Relaxed structures from a DFT study of these cases:
- an O vacancy with added 2 F near the interface of monoclinic HfO2(001) on amorphous SiO2
- an O vacancy near the interface of monoclinic HfO2(001) on amorphous SiO2

They can include metastable forms and reference structures, such as a clean host or a free molecule. Learned potentials proposed many of the starting structures, and made any amorphous part.

A periodic cell (F2Hf50O177Si39), relaxed in r2SCAN:
268
Lattice="11.4649 0 0 0.1224 11.5557 0 0 0 26.6217" pbc="T T T"
O 10.515 1.844 0.106
O 0.532 4.093 0.062
O 2.915 8.654 0.112
O 7.964 8.837 0.094
O 3.476 11.34 0.081
O 1.202 6.745 0.232
O 6.215 4.176 0.289
O 2.822 2.318 0.511
O 9.665 5.336 0.499
O 0.625 9.335 0.532
O 7.488 0.26 0.636
Hf 5.715 11.419 0.679
O 5.485 7.023 0.784
Hf 3.572 6.797 0.997
Hf 10.029 9.038 0.978
Hf 0.815 2.259 1.214
Hf 7.812 4.514 1.24
Hf 9.164 0.802 1.406
Hf 4.784 3.211 1.367
Hf 0.169 5.604 1.584
Hf 2.457 10.13 1.554
Hf 6.867 8.006 1.672
O 1.233 0.338 1.764
O 8.355 2.707 1.8
O 3.668 4.905 1.754
O 5.906 9.75 1.888
O 10.675 7.38 2
O 5.532 1.478 2.355
O 10.185 10.716 2.41
O 0.972 3.801 2.539
O 7.803 6.196 2.459
O 3.35 8.394 2.584
O 10.863 1.782 2.731
O 8.662 8.704 2.722
O 6.349 4.056 2.813
O 1.75 6.309 2.803
O 3.922 11.007 2.765
O 3.622 2.889 3.237
O 10.384 5.154 3.231
O 8.206 0.596 3.303
O 1.314 9.779 3.286
O 5.958 7.624 3.508
Hf 0.274 0.043 3.648
Hf 7.209 2.337 3.681
Hf 2.695 4.652 3.687
Hf 9.558 7.013 3.713
Hf 4.906 9.391 3.747
Hf 4.047 1.089 4.023
Hf 10.928 3.388 4.143
Hf 1.843 7.968 4.133
Hf 8.735 10.334 4.102
Hf 6.388 5.725 4.164
O 2.005 0.848 4.382
O 8.919 3.107 4.472
O 4.39 5.448 4.46
O 6.722 10.076 4.456
O 11.295 7.606 4.558
O 5.944 1.354 5.039
O 10.623 10.592 5.048
O 1.384 3.682 5.085
O 8.291 5.974 5.105
O 3.727 8.293 5.166
O 11.213 1.512 5.315
O 4.443 10.769 5.346
O 6.668 3.829 5.372
O 2.141 6.135 5.4
O 9.023 8.434 5.378
O 3.676 2.074 5.915
O 1.448 9.004 5.934
O 10.575 4.421 5.953
O 8.36 11.305 5.953
O 6.037 6.636 6.055
Hf 1.665 1.792 6.257
Hf 8.554 4.106 6.326
Hf 10.929 8.69 6.341
Hf 6.356 11.01 6.295
Hf 4.008 6.417 6.369
Hf 9.981 0.465 6.704
Hf 5.399 2.797 6.709
Hf 3.193 9.698 6.744
Hf 0.853 5.133 6.759
Hf 7.775 7.402 6.783
O 8.981 2.246 7.047
O 2.195 11.48 6.99
O 4.437 4.577 7.102
O 6.802 9.184 7.11
O 11.41 6.938 7.228
O 10.975 10.333 7.646
O 6.307 1.093 7.67
O 1.745 3.418 7.678
O 8.661 5.715 7.739
O 4.101 8.009 7.772
O 0.183 1.364 7.9
O 4.872 10.579 7.939
O 7.101 3.692 7.975
O 2.535 5.981 8.029
O 9.436 8.26 8.065
O 2.125 9.377 8.544
O 8.959 0.163 8.577
O 4.421 2.514 8.563
O 11.276 4.819 8.574
O 6.763 7.115 8.679
Hf 1.195 11.196 8.835
Hf 8.003 1.954 8.887
Hf 3.43 4.28 8.956
Hf 5.761 8.882 8.956
Hf 10.345 6.596 9.07
Hf 4.844 0.66 9.287
Hf 0.266 2.992 9.294
Hf 7.21 5.28 9.387
Hf 9.463 9.886 9.395
Hf 2.595 7.601 9.457
O 2.828 0.405 9.556
O 9.708 2.713 9.639
O 5.202 4.996 9.808
O 7.477 9.612 9.773
O 0.626 7.141 9.969
O 11.374 10.216 10.187
O 6.744 0.914 10.309
O 2.13 3.255 10.256
O 9.056 5.503 10.34
O 4.534 7.822 10.395
O 0.59 1.101 10.476
O 5.218 10.303 10.548
O 7.415 3.403 10.558
O 2.952 5.663 10.635
O 9.822 8.002 10.816
O 4.461 1.645 11.086
O 11.347 4.037 11.14
O 2.208 8.774 11.154
O 9.066 10.956 11.23
Hf 2.462 1.288 11.444
Hf 9.31 3.769 11.501
O 6.842 6.211 11.493
Hf 4.852 5.976 11.597
Hf 10.788 0.03 11.71
Hf 7.128 10.533 11.671
Hf 0.27 8.215 11.809
Hf 6.271 2.256 11.855
Hf 3.938 9.48 11.929
F 9.978 1.899 12.026
Hf 1.616 4.626 11.978
O 2.931 11.113 12.15
Hf 8.489 7.113 12.423
O 7.537 8.83 12.445
O 5.194 3.974 12.467
O 1.602 6.774 12.625
O 11.216 9.897 12.73
O 2.652 2.948 12.758
O 7.25 0.68 13.039
O 9.43 5.063 13.025
O 4.117 7.636 12.987
O 7.934 2.991 13.052
O 5.373 10.644 13.134
O 0.565 0.506 13.231
O 3.438 5.275 13.304
O 10.614 7.138 13.292
Si 4.045 3.373 13.525
O 4.96 1.842 13.585
O 0.515 4.723 13.619
Si 2.872 6.782 13.635
Si 10.68 5.595 13.95
Si 8.115 1.699 14.014
O 1.625 9.406 14.123
Si 4.919 0.273 14.21
F 9.552 1.107 14.23
Si 0.537 10.745 14.228
O 8.021 6.897 14.352
O 3.432 0.114 14.754
O 10.597 10.333 15.008
O 3.779 3.485 15.084
O 2.526 7.204 15.148
O 5.842 0.252 15.535
O 7.633 2.025 15.513
O 10.495 5.376 15.543
Si 1.898 8.658 15.559
O 1.208 11.421 15.647
Si 8.125 7.288 15.903
O 9.27 8.405 16.121
Si 2.732 11.198 16.059
O 0.495 8.539 16.339
Si 10.538 9.369 16.285
O 2.958 9.6 16.339
O 6.691 7.798 16.422
Si 6.472 1.417 16.471
Si 4.203 3.582 16.622
O 5.492 2.638 16.864
O 4.475 5.146 16.868
O 8.528 6.088 16.952
Si 10.036 5.529 17.095
O 3.127 0.438 17.352
O 2.985 3.071 17.551
O 4.401 7.708 17.591
Si 5.916 8.282 17.739
O 10.346 10.198 17.651
O 6.992 0.743 17.833
O 11.091 6.549 17.8
O 6.127 9.87 17.834
Si 3.899 6.209 17.944
O 2.293 6.14 17.987
O 10.047 4.25 18.125
Si 2.769 1.668 18.329
O 1.24 1.532 18.792
Si 0.903 6.357 18.779
Si 6.858 10.98 18.755
O 6.456 7.672 19.154
Si 9.926 10.481 19.172
O 4.602 5.782 19.343
O 8.307 10.521 19.325
O 3.817 1.619 19.548
O 10.472 0.318 19.633
Si 10.627 4.228 19.671
O 0.558 5.059 19.686
O 1.104 7.664 19.682
O 5.801 11.264 19.943
Si 0.179 1.354 20
Si 5.907 6.442 20.042
O 10.558 9.329 20.126
O 10.901 2.755 20.231
O 7.124 5.407 20.237
O 1.671 10.067 20.504
Si 4.661 0.761 20.621
Si 0.572 8.86 20.592
O 9.607 4.9 20.733
O 1.016 0.911 21.33
O 5.649 1.776 21.387
Si 8.163 5.011 21.414
O 5.381 6.87 21.522
O 3.668 11.553 21.544
Si 2.088 11.176 21.63
O 7.645 3.575 22.024
O 5.129 4.237 22.017
O 0.501 8.388 22.14
Si 6.142 3.003 22.29
Si 4.985 5.742 22.61
O 8.192 6.184 22.563
O 1.703 10.531 23.083
O 3.507 5.879 23.182
Si 0.729 9.268 23.47
O 6.036 2.428 23.814
O 5.986 5.865 23.877
Si 7.398 6.619 23.926
O 10.769 9.769 24.014
O 7.145 8.187 24.218
O 10.166 0.688 24.325
O 11.2 3.004 24.424
O 1.758 4.583 24.403
O 8.286 10.443 24.512
O 3.542 1.445 24.58
Si 3.237 5.159 24.614
O 1.353 8.352 24.635
O 10.79 5.551 24.748
Si 9.817 10.77 24.821
Si 4.837 2.422 24.876
O 4.21 3.899 24.951
Si 0.347 4.357 25.07
Si 11.104 1.621 25.204
O 8.215 6.043 25.206
Si 7.289 9.415 25.283
O 1.15 1.107 25.669
Si 9.727 6.248 25.744
O 5.959 10.196 25.722
O 3.455 6.194 25.775
Si 2.784 1.113 25.975
O 10.177 7.753 26.008
Si 1.412 8.224 26.23
O 5.268 1.832 26.346
O 9.991 10.787 26.439

A periodic cell (F2Hf50O177Si39), relaxed in r2SCAN:
268
Lattice="11.4649 0 0 0.1224 11.5557 0 0 0 26.6217" pbc="T T T"
O 0.533 4.085 0.036
O 10.492 1.838 0.086
O 2.881 8.653 0.084
O 7.936 8.851 0.109
O 3.451 11.329 0.079
O 1.184 6.73 0.207
O 6.143 4.176 0.291
O 2.779 2.303 0.503
O 9.638 5.292 0.524
O 0.585 9.309 0.512
O 7.447 0.252 0.624
O 5.467 7.016 0.738
Hf 5.67 11.411 0.693
Hf 3.557 6.787 0.933
Hf 9.993 9.018 0.974
Hf 0.778 2.235 1.207
Hf 7.753 4.493 1.233
Hf 9.123 0.788 1.394
Hf 4.723 3.2 1.38
Hf 2.407 10.105 1.544
Hf 0.133 5.583 1.575
O 3.608 4.909 1.737
Hf 6.826 7.991 1.674
O 1.189 0.316 1.763
O 8.301 2.686 1.791
O 5.854 9.727 1.88
O 10.631 7.355 1.995
O 5.473 1.45 2.353
O 10.133 10.689 2.396
O 0.914 3.773 2.529
O 7.75 6.165 2.457
O 3.291 8.353 2.556
O 10.812 1.75 2.724
O 8.617 8.67 2.72
O 6.293 4.023 2.814
O 1.669 6.274 2.821
O 3.865 10.972 2.759
O 3.547 2.86 3.221
O 10.333 5.12 3.225
O 8.152 0.562 3.287
O 1.255 9.742 3.27
O 5.889 7.581 3.489
Hf 0.212 0.006 3.646
Hf 7.147 2.297 3.679
Hf 2.62 4.624 3.69
Hf 9.499 6.971 3.707
Hf 4.835 9.351 3.739
Hf 3.977 1.058 4.018
Hf 10.861 3.355 4.141
Hf 1.776 7.934 4.124
Hf 8.671 10.301 4.096
Hf 6.323 5.688 4.167
O 1.939 0.793 4.391
O 6.655 10.036 4.439
O 8.855 3.058 4.478
O 4.325 5.392 4.465
O 11.231 7.56 4.559
O 5.871 1.314 5.023
O 10.557 10.55 5.047
O 1.314 3.639 5.086
O 8.227 5.928 5.111
O 3.652 8.25 5.151
O 11.149 1.468 5.321
O 4.37 10.726 5.335
O 6.604 3.782 5.381
O 2.072 6.083 5.409
O 8.954 8.384 5.372
O 3.599 2.044 5.892
O 10.501 4.377 5.949
O 1.367 8.969 5.922
O 8.286 11.268 5.937
O 5.963 6.584 6.048
Hf 1.593 1.737 6.271
Hf 8.484 4.052 6.34
Hf 10.855 8.619 6.342
Hf 6.28 10.952 6.286
Hf 3.933 6.352 6.372
Hf 9.912 0.41 6.704
Hf 5.322 2.745 6.706
Hf 3.108 9.653 6.739
Hf 0.778 5.066 6.773
Hf 7.708 7.338 6.784
O 2.133 11.442 7.026
O 8.932 2.204 7.07
O 4.371 4.529 7.129
O 6.706 9.107 7.076
O 11.33 6.865 7.23
O 6.214 1.039 7.642
O 1.66 3.35 7.694
O 10.891 10.265 7.661
O 8.584 5.645 7.766
O 4.008 7.952 7.754
O 0.101 1.293 7.923
O 4.787 10.515 7.916
O 7.022 3.621 8.005
O 2.456 5.911 8.043
O 9.357 8.191 8.04
O 8.859 0.087 8.54
O 4.283 2.425 8.523
O 2.022 9.301 8.527
O 11.167 4.717 8.579
O 6.669 7.026 8.679
Hf 7.922 1.873 8.887
Hf 5.658 8.793 8.919
Hf 1.093 11.124 8.871
Hf 3.333 4.203 8.973
Hf 10.243 6.507 9.073
Hf 4.725 0.597 9.269
Hf 0.172 2.909 9.341
Hf 7.113 5.204 9.44
Hf 9.398 9.821 9.364
Hf 2.498 7.543 9.457
O 2.725 0.258 9.632
O 9.629 2.549 9.734
O 7.404 9.532 9.682
O 5.102 4.869 9.858
O 0.542 7.064 9.941
O 6.621 0.849 10.238
O 11.277 10.114 10.239
O 2.03 3.168 10.288
O 8.968 5.416 10.41
O 4.439 7.727 10.376
O 0.468 0.964 10.518
O 5.136 10.213 10.494
O 7.353 3.32 10.595
O 2.842 5.595 10.656
O 9.712 7.922 10.741
O 4.339 1.622 11.043
O 2.11 8.768 11.147
O 11.255 3.979 11.167
O 8.962 10.948 11.189
Hf 2.326 1.192 11.496
O 6.718 6.089 11.516
Hf 9.237 3.591 11.572
Hf 4.723 5.89 11.64
Hf 7.038 10.378 11.561
Hf 6.141 2.18 11.794
Hf 0.145 8.171 11.759
Hf 10.796 11.414 11.847
Hf 3.873 9.416 11.909
Hf 1.541 4.573 12.023
F 10.065 1.846 12.254
Hf 8.438 6.98 12.349
O 7.524 8.697 12.328
O 3.072 11.128 12.303
O 5.072 3.849 12.54
O 1.486 6.814 12.678
O 2.55 2.875 12.798
O 11.069 9.74 12.794
O 6.839 0.505 12.926
O 4.055 7.609 12.966
O 0.741 0.584 13.12
O 7.801 2.656 13.082
O 9.261 4.867 13.103
O 10.496 6.947 13.139
O 5.426 10.299 13.108
O 3.311 5.302 13.316
Si 3.981 3.105 13.543
O 4.767 1.603 13.568
O 0.419 4.649 13.637
Si 2.786 6.811 13.639
Si 10.543 5.468 13.931
F 9.094 0.373 13.962
Si 5.356 0.088 14.058
Si 7.894 1.41 14.142
O 1.831 9.757 14.233
O 8.138 6.956 14.353
Si 1.099 11.251 14.442
O 3.787 3.394 15.083
O 2.497 7.372 15.133
O 6.6 0.642 15.156
O 11.19 10.999 15.278
O 4.535 11.136 15.277
O 1.984 0.464 15.47
O 10.365 5.283 15.531
O 9.273 9.06 15.486
O 8.224 2.165 15.63
Si 1.874 8.811 15.572
Si 8.377 7.708 15.742
O 0.366 8.646 16.115
Si 10.608 9.729 16.096
Si 3.274 11.198 16.25
O 6.94 8.043 16.392
Si 6.919 1.686 16.474
Si 4.404 3.641 16.531
O 5.812 2.832 16.642
O 2.768 9.684 16.616
O 4.587 5.233 16.658
O 9.1 6.892 16.976
Si 10.272 5.785 17.061
O 0.223 6.436 17.489
O 3.549 0.439 17.589
O 3.338 3.098 17.605
O 4.668 7.757 17.559
O 10.252 10.217 17.584
Si 6.157 8.392 17.74
O 7.069 0.883 17.843
Si 4.228 6.231 17.881
O 6.262 9.993 17.86
O 2.679 6.142 18.243
O 10.004 4.675 18.253
Si 3.045 1.735 18.419
O 1.473 1.591 18.721
Si 1.192 6.395 18.77
Si 6.948 11.121 18.786
O 5.116 5.678 19.113
Si 10.006 10.591 19.122
O 6.704 7.769 19.153
O 8.403 10.718 19.378
O 10.653 0.409 19.459
O 1.174 7.785 19.569
O 3.944 1.802 19.748
Si 10.728 4.398 19.71
O 0.67 5.206 19.735
Si 0.341 1.452 19.874
O 5.861 11.364 19.947
O 11.041 2.853 20.004
Si 6.199 6.48 19.997
O 10.649 9.446 20.07
O 7.443 5.522 20.313
Si 0.656 8.944 20.533
O 1.764 10.142 20.482
Si 4.763 0.825 20.736
O 9.828 4.881 20.968
O 1.106 1.002 21.251
O 5.443 6.836 21.401
O 5.824 1.73 21.54
O 3.614 0.038 21.598
Si 8.351 5.05 21.564
Si 2.14 11.251 21.622
O 5.219 4.219 21.943
O 7.745 3.63 22.133
O 0.554 8.447 22.074
Si 6.244 3.037 22.369
Si 5.025 5.729 22.511
O 8.314 6.221 22.707
O 3.538 5.851 23.071
O 1.676 10.605 23.056
Si 0.725 9.311 23.429
O 5.994 5.862 23.802
O 6.068 2.532 23.907
Si 7.387 6.623 23.994
O 10.746 9.777 23.962
O 10.143 0.687 24.313
O 1.696 4.72 24.342
O 7.107 8.184 24.259
O 11.253 2.98 24.396
Si 3.213 5.204 24.533
O 8.264 10.435 24.503
O 3.538 1.447 24.576
O 1.327 8.383 24.602
O 10.684 5.488 24.747
Si 9.799 10.764 24.802
Si 4.808 2.458 24.898
O 4.123 3.911 24.915
Si 0.328 4.363 25.049
Si 11.099 1.608 25.189
O 8.12 6.028 25.319
Si 7.263 9.43 25.301
O 1.132 1.066 25.657
O 3.457 6.253 25.681
O 5.927 10.208 25.719
Si 9.671 6.208 25.775
Si 2.766 1.1 25.965
O 10.132 7.715 26.004
Si 1.382 8.214 26.199
O 5.215 1.845 26.364
O 9.972 10.769 26.42

A periodic cell (F2Hf50O177Si39), relaxed in r2SCAN:
268
Lattice="11.4649 0 0 0.1224 11.5557 0 0 0 26.6217" pbc="T T T"
O 0.538 4.097 0.046
O 10.498 1.851 0.094
O 2.893 8.664 0.103
O 7.947 8.851 0.104
O 3.459 11.339 0.085
O 1.19 6.747 0.218
O 6.162 4.181 0.291
O 2.79 2.316 0.509
O 9.656 5.313 0.526
O 0.597 9.331 0.528
O 7.46 0.264 0.627
Hf 5.686 11.418 0.686
O 5.47 7.028 0.757
Hf 3.559 6.8 0.96
Hf 10.003 9.036 0.978
Hf 0.788 2.255 1.212
Hf 7.769 4.512 1.232
Hf 9.134 0.806 1.399
Hf 4.741 3.211 1.381
Hf 0.147 5.601 1.582
Hf 2.424 10.125 1.555
O 3.627 4.917 1.748
Hf 6.838 8.006 1.675
O 1.205 0.337 1.769
O 8.316 2.705 1.792
O 5.87 9.746 1.887
O 10.645 7.375 1.997
O 5.492 1.47 2.361
O 10.148 10.712 2.402
O 0.932 3.794 2.536
O 7.766 6.188 2.455
O 3.311 8.38 2.574
O 10.826 1.773 2.728
O 8.63 8.695 2.719
O 6.311 4.047 2.814
O 1.699 6.299 2.816
O 3.883 10.996 2.769
O 3.569 2.88 3.23
O 10.353 5.148 3.232
O 8.166 0.588 3.292
O 1.273 9.77 3.279
O 5.91 7.607 3.497
Hf 0.233 0.033 3.649
Hf 7.165 2.324 3.681
Hf 2.645 4.647 3.692
Hf 9.518 7 3.708
Hf 4.859 9.378 3.748
Hf 4.001 1.081 4.026
Hf 10.881 3.38 4.143
Hf 1.8 7.96 4.13
Hf 8.69 10.326 4.098
Hf 6.342 5.714 4.167
O 1.961 0.821 4.398
O 8.873 3.091 4.473
O 4.346 5.419 4.472
O 6.677 10.063 4.45
O 11.252 7.599 4.553
O 5.895 1.342 5.035
O 10.577 10.581 5.048
O 1.337 3.67 5.091
O 8.244 5.959 5.105
O 3.679 8.28 5.163
O 11.171 1.5 5.322
O 4.396 10.757 5.344
O 6.622 3.812 5.38
O 2.095 6.119 5.404
O 8.973 8.417 5.368
O 3.624 2.078 5.904
O 10.522 4.407 5.946
O 1.394 9.005 5.924
O 8.31 11.297 5.942
O 5.985 6.62 6.05
Hf 1.617 1.772 6.271
Hf 8.505 4.089 6.333
Hf 10.877 8.666 6.335
Hf 6.306 10.99 6.294
Hf 3.956 6.392 6.375
Hf 9.934 0.448 6.705
Hf 5.347 2.779 6.714
Hf 3.136 9.687 6.746
Hf 0.799 5.106 6.763
Hf 7.728 7.376 6.779
O 2.167 11.482 7.032
O 8.943 2.237 7.058
O 4.404 4.567 7.139
O 6.737 9.15 7.095
O 11.346 6.905 7.209
O 6.245 1.077 7.656
O 1.691 3.392 7.698
O 8.601 5.689 7.749
O 10.92 10.31 7.658
O 4.037 7.991 7.769
O 0.132 1.337 7.922
O 4.818 10.556 7.931
O 7.043 3.664 7.995
O 2.48 5.954 8.031
O 9.379 8.239 8.033
O 8.887 0.133 8.542
O 4.322 2.465 8.549
O 2.05 9.346 8.523
O 11.198 4.769 8.559
O 6.687 7.067 8.681
Hf 7.95 1.919 8.884
Hf 5.695 8.841 8.937
Hf 1.126 11.166 8.869
Hf 3.359 4.245 8.972
Hf 10.272 6.561 9.051
Hf 4.763 0.632 9.287
Hf 0.221 2.965 9.329
Hf 7.122 5.244 9.423
Hf 9.417 9.865 9.37
Hf 2.521 7.586 9.453
O 2.769 0.289 9.648
O 9.665 2.636 9.684
O 7.428 9.577 9.72
O 5.123 4.901 9.884
O 0.562 7.141 9.908
O 11.302 10.165 10.226
O 6.658 0.882 10.261
O 2.079 3.2 10.296
O 8.973 5.485 10.37
O 4.471 7.758 10.4
O 0.522 1.011 10.511
O 5.168 10.258 10.514
O 7.366 3.355 10.57
O 2.862 5.644 10.631
O 9.733 7.971 10.73
O 4.394 1.626 11.098
O 11.314 4.104 11.117
O 2.137 8.829 11.128
O 8.989 11.018 11.175
Hf 2.365 1.222 11.505
Hf 9.296 3.712 11.504
O 6.738 6.133 11.527
Hf 4.74 5.955 11.636
Hf 7.072 10.461 11.606
Hf 0.154 8.242 11.74
Hf 6.204 2.217 11.815
Hf 10.822 11.49 11.826
Hf 3.885 9.469 11.906
Hf 1.593 4.618 12.021
F 10.201 1.99 12.131
O 3.036 11.147 12.342
Hf 8.449 7.04 12.358
O 7.561 8.775 12.359
O 5.107 3.796 12.617
O 1.498 6.867 12.619
O 2.572 2.89 12.811
O 11.042 9.801 12.759
O 7.05 0.628 12.973
O 7.976 2.821 12.99
O 4.051 7.71 13.001
O 9.339 4.975 13.055
O 5.458 10.426 13.101
O 0.69 0.602 13.187
O 10.512 7.066 13.178
O 3.349 5.389 13.26
Si 4.003 3.03 13.582
O 0.463 4.734 13.627
Si 2.776 6.873 13.611
O 4.714 1.511 13.69
F 9.391 0.544 13.769
Si 8.117 1.491 13.881
Si 10.595 5.569 13.924
O 8.053 6.925 14.329
O 1.665 9.748 14.279
Si 5.159 11.513 14.271
Si 0.912 11.226 14.496
O 3.761 3.473 15.075
O 2.401 7.358 15.111
O 4.002 10.813 15.127
O 10.985 10.923 15.286
O 6.116 0.184 15.457
O 7.967 1.819 15.451
O 10.406 5.363 15.523
O 9.021 9.064 15.526
O 1.687 0.422 15.644
Si 1.651 8.731 15.56
Si 8.213 7.654 15.74
O 0.104 8.48 15.935
Si 10.422 9.635 16.075
Si 2.962 11.058 16.321
Si 6.698 1.363 16.388
O 6.755 7.912 16.374
Si 4.391 3.552 16.542
O 5.739 2.65 16.592
O 2.394 9.58 16.742
O 4.645 5.121 16.79
O 8.965 6.838 16.956
Si 10.205 5.811 17.064
O 3.478 0.309 17.557
O 3.275 2.98 17.552
O 0.072 6.542 17.614
O 4.541 7.687 17.616
O 10.22 10.06 17.608
O 7.074 0.767 17.835
Si 6.044 8.304 17.752
Si 4.136 6.147 17.936
O 6.204 9.895 17.895
O 2.559 6.018 18.143
O 9.965 4.627 18.191
Si 2.996 1.629 18.382
O 1.428 1.491 18.704
Si 1.134 6.341 18.801
Si 6.929 11.024 18.795
O 6.637 7.669 19.138
Si 9.979 10.464 19.136
O 4.929 5.667 19.261
O 8.376 10.589 19.396
O 10.62 0.291 19.457
O 3.927 1.712 19.686
Si 10.668 4.319 19.654
O 0.62 5.107 19.71
O 1.251 7.679 19.677
Si 0.285 1.37 19.847
O 10.96 2.765 19.927
Si 6.121 6.428 20.036
O 5.862 11.306 19.972
O 10.654 9.326 20.075
O 7.359 5.443 20.303
O 1.745 10.097 20.493
Si 0.668 8.873 20.565
Si 4.743 0.778 20.716
O 9.768 4.817 20.908
O 1.058 0.963 21.234
O 5.766 1.725 21.517
Si 8.305 4.997 21.535
O 5.47 6.841 21.474
O 3.583 0.017 21.588
Si 2.111 11.227 21.615
O 5.205 4.217 21.987
O 7.723 3.578 22.124
O 0.552 8.418 22.116
Si 6.216 3.007 22.364
Si 5.031 5.726 22.565
O 8.289 6.174 22.677
O 3.543 5.863 23.113
O 1.662 10.603 23.062
Si 0.721 9.309 23.449
O 6.061 2.49 23.9
O 6.001 5.851 23.856
Si 7.402 6.611 23.983
O 10.742 9.777 23.978
O 7.136 8.179 24.244
O 10.149 0.694 24.318
O 11.24 2.994 24.407
O 1.716 4.689 24.359
O 8.265 10.445 24.507
O 3.536 1.45 24.585
Si 3.223 5.197 24.565
O 1.34 8.398 24.625
O 10.718 5.516 24.751
Si 9.8 10.773 24.808
Si 4.813 2.449 24.903
O 4.147 3.91 24.935
Si 0.336 4.368 25.057
Si 11.1 1.618 25.197
O 8.155 6.035 25.305
Si 7.273 9.423 25.293
O 1.135 1.083 25.666
O 3.455 6.241 25.718
O 5.937 10.2 25.722
Si 9.696 6.229 25.776
Si 2.768 1.109 25.975
O 10.151 7.737 26.009
Si 1.391 8.232 26.219
O 5.226 1.845 26.37
O 9.976 10.784 26.426
